Relaxed structures: I4/mmm MoSi2(110) on Immm Sr2PdO3(001)

3 cells of MoSi2(110) on 4 of Sr2PdO3(001), with [001] along [010]; the film is strained by +3.7% and +2.1% in the plane and −0.8% along its normal. The learned potential PET-MAD placed the film on the substrate, for up to three pairs of terminations. DFT then relaxed up to 6 Å on each side of the interface, with the rest of the substrate held and the rest of the film rigid, and the same atoms of each slab alone.

The interface (18 Mo, 48 O, 16 Pd, 36 Si and 32 Sr atoms), relaxed in r2SCAN+rVV10:
150
Lattice="0 7.9849 0 -7.0367 -3.9924 0 0 0 50.4" pbc="T T F"
O -5.276 -1.996 6.731
O -5.276 1.996 6.731
O -1.757 1.996 6.731
O -1.757 5.989 6.731
Sr -3.522 -0.002 6.87
Sr -0.003 -0.002 6.87
Sr -3.522 3.991 6.87
Sr -0.003 3.991 6.87
O -5.284 -0.001 8.687
O -1.766 -0.001 8.687
O -5.284 3.991 8.687
O -1.766 3.991 8.687
Pd -5.275 -1.998 8.769
Pd -5.275 1.994 8.769
Pd -1.757 1.994 8.769
Pd -1.757 5.987 8.769
Sr -3.521 -0.001 10.633
Sr -0.003 -0.001 10.633
Sr -3.521 3.992 10.633
Sr -0.003 3.992 10.633
O -5.276 -1.998 10.817
O -5.276 1.995 10.817
O -1.758 1.995 10.817
O -1.758 5.987 10.817
O -3.518 0 13.097
O 0 0 13.097
O -3.518 3.992 13.097
O 0 3.992 13.097
Sr -5.277 -1.996 13.266
Sr -5.277 1.996 13.266
Sr -1.759 1.996 13.266
Sr -1.759 5.989 13.266
O -3.518 -1.996 15.146
Pd -3.518 0 15.146
Pd 0 0 15.146
O -3.518 1.996 15.146
O 0 1.996 15.146
Pd -3.518 3.992 15.146
Pd 0 3.992 15.146
O 0 5.989 15.146
Sr -5.277 -1.996 17.025
Sr -5.277 1.996 17.025
Sr -1.759 1.996 17.025
Sr -1.759 5.989 17.025
O -3.518 0 17.195
O 0 0 17.195
O -3.518 3.992 17.195
O 0 3.992 17.195
O -5.277 -1.996 19.486
O -5.277 1.996 19.486
O -1.759 1.996 19.486
O -1.759 5.989 19.486
Sr -3.518 0 19.656
Sr 0 0 19.656
Sr -3.518 3.992 19.656
Sr 0 3.993 19.656
Pd -5.277 -1.996 21.535
O -5.277 0 21.535
O -1.759 0 21.535
Pd -5.277 1.996 21.535
Pd -1.759 1.996 21.535
O -5.277 3.992 21.535
O -1.759 3.992 21.535
Pd -1.759 5.989 21.535
Sr -3.518 0 23.415
Sr 0 0 23.415
Sr -3.518 3.992 23.415
Sr 0 3.992 23.415
O -5.277 -1.996 23.584
O -5.277 1.996 23.584
O -1.759 1.996 23.584
O -1.759 5.989 23.584
O -7.027 0.001 25.816
O -3.559 3.993 25.816
O -3.523 0.001 25.937
O -0.037 -0.001 25.933
Sr -5.263 -1.995 26.037
Sr -5.263 1.995 26.04
Sr -1.744 2.013 26.04
Sr -1.741 5.972 26.04
O -6.986 -2.003 27.922
O -6.979 2.003 27.93
O -3.42 1.989 27.936
Pd -3.549 3.995 27.89
Pd -0.044 3.992 27.889
O -3.411 5.998 27.935
Pd -3.581 -0.001 27.987
Pd -0.008 0.001 27.984
Sr -5.261 -2.006 29.751
Sr -5.26 2.007 29.762
Sr -1.74 2.035 29.785
Sr -1.732 5.95 29.786
O -3.473 3.997 29.882
O -0.088 3.988 29.883
O -3.701 0 30.208
O -6.893 3.994 30.194
Mo -3.934 -0.013 32.431
Mo -6.629 4.01 32.439
Si -6.552 -1.276 32.585
Si -6.568 1.29 32.558
Si -3.995 2.708 32.562
Si -4.011 5.272 32.587
Si -1.765 1.353 32.755
Mo -1.763 3.995 32.756
Si -1.763 6.638 32.755
Si -6.453 -2.687 34.748
Si -4.111 -1.3 34.749
Si -4.117 1.298 34.74
Si -6.447 2.699 34.739
Mo -6.416 0.006 34.808
Mo -4.148 3.991 34.808
Mo -1.764 0.002 34.869
Si -1.768 2.689 34.861
Si -1.76 5.3 34.861
Si -6.445 -1.314 37.046
Mo -4.109 0.002 37.041
Si -6.446 1.321 37.047
Si -4.119 2.677 37.046
Mo -6.456 3.996 37.041
Si -4.12 5.311 37.047
Si -1.764 1.316 37.078
Mo -1.764 3.995 37.053
Si -1.764 6.674 37.078
Si -6.462 -2.68 39.291
Si -4.106 -1.304 39.291
Mo -6.455 0.001 39.291
Mo -1.763 0.001 39.291
Si -4.116 1.312 39.291
Si -6.451 2.688 39.291
Si -1.76 2.688 39.291
Mo -4.109 3.993 39.291
Si -1.771 5.305 39.291
Si -6.456 -1.307 41.537
Mo -4.109 0.001 41.495
Si -6.457 1.315 41.536
Si -1.766 1.315 41.536
Si -4.111 2.686 41.537
Mo -6.455 3.994 41.495
Mo -1.764 3.994 41.495
Si -4.111 5.307 41.536
Si -1.765 6.678 41.537
Si -6.45 -2.688 43.735
Si -4.106 -1.297 43.737
Mo -6.45 0.002 43.654
Mo -1.758 0.002 43.654
Si -4.105 1.305 43.735
Si -6.452 2.695 43.737
Si -1.761 2.695 43.737
Mo -4.104 3.995 43.654
Si -1.759 5.297 43.735

The strained slab of I4/mmm MoSi2(110) alone (18 Mo and 36 Si atoms), relaxed in r2SCAN+rVV10:
54
Lattice="0 7.9849 0 -7.0367 -3.9924 0 0 0 25.6" pbc="T T F"
Si -6.406 -1.281 7.203
Si -6.514 1.285 7.203
Si -1.823 1.285 7.203
Si -4.06 2.711 7.203
Si -4.168 5.277 7.203
Si -1.714 6.704 7.203
Mo -4.114 0.002 7.29
Mo -6.46 3.994 7.29
Mo -1.768 3.994 7.29
Si -6.465 -2.687 9.412
Si -4.109 -1.303 9.413
Si -4.12 1.306 9.412
Si -6.454 2.689 9.413
Si -1.763 2.689 9.413
Si -1.774 5.298 9.412
Mo -6.46 0.001 9.455
Mo -1.768 0.001 9.455
Mo -4.114 3.994 9.455
Si -6.459 -1.317 11.673
Mo -4.114 0.001 11.676
Si -6.46 1.32 11.674
Si -1.769 1.32 11.674
Si -4.114 2.676 11.673
Mo -6.46 3.994 11.676
Mo -1.769 3.994 11.676
Si -4.115 5.312 11.674
Si -1.768 6.668 11.673
Si -6.467 -2.682 13.913
Si -4.11 -1.305 13.912
Mo -6.459 0 13.912
Mo -1.768 0 13.912
Si -4.121 1.311 13.913
Si -6.456 2.687 13.912
Si -1.765 2.687 13.912
Mo -4.114 3.992 13.912
Si -1.776 5.303 13.913
Mo -4.114 0 16.116
Mo -6.46 3.992 16.116
Mo -1.768 3.993 16.116
Si -6.461 -1.308 16.158
Si -6.462 1.313 16.157
Si -1.77 1.313 16.157
Si -4.115 2.684 16.158
Si -4.116 5.306 16.157
Si -1.77 6.677 16.158
Mo -6.454 0.001 18.275
Mo -1.763 0.001 18.275
Mo -4.109 3.994 18.275
Si -6.455 -2.689 18.356
Si -4.111 -1.299 18.358
Si -4.11 1.304 18.356
Si -6.457 2.694 18.358
Si -1.765 2.694 18.358
Si -1.764 5.296 18.356
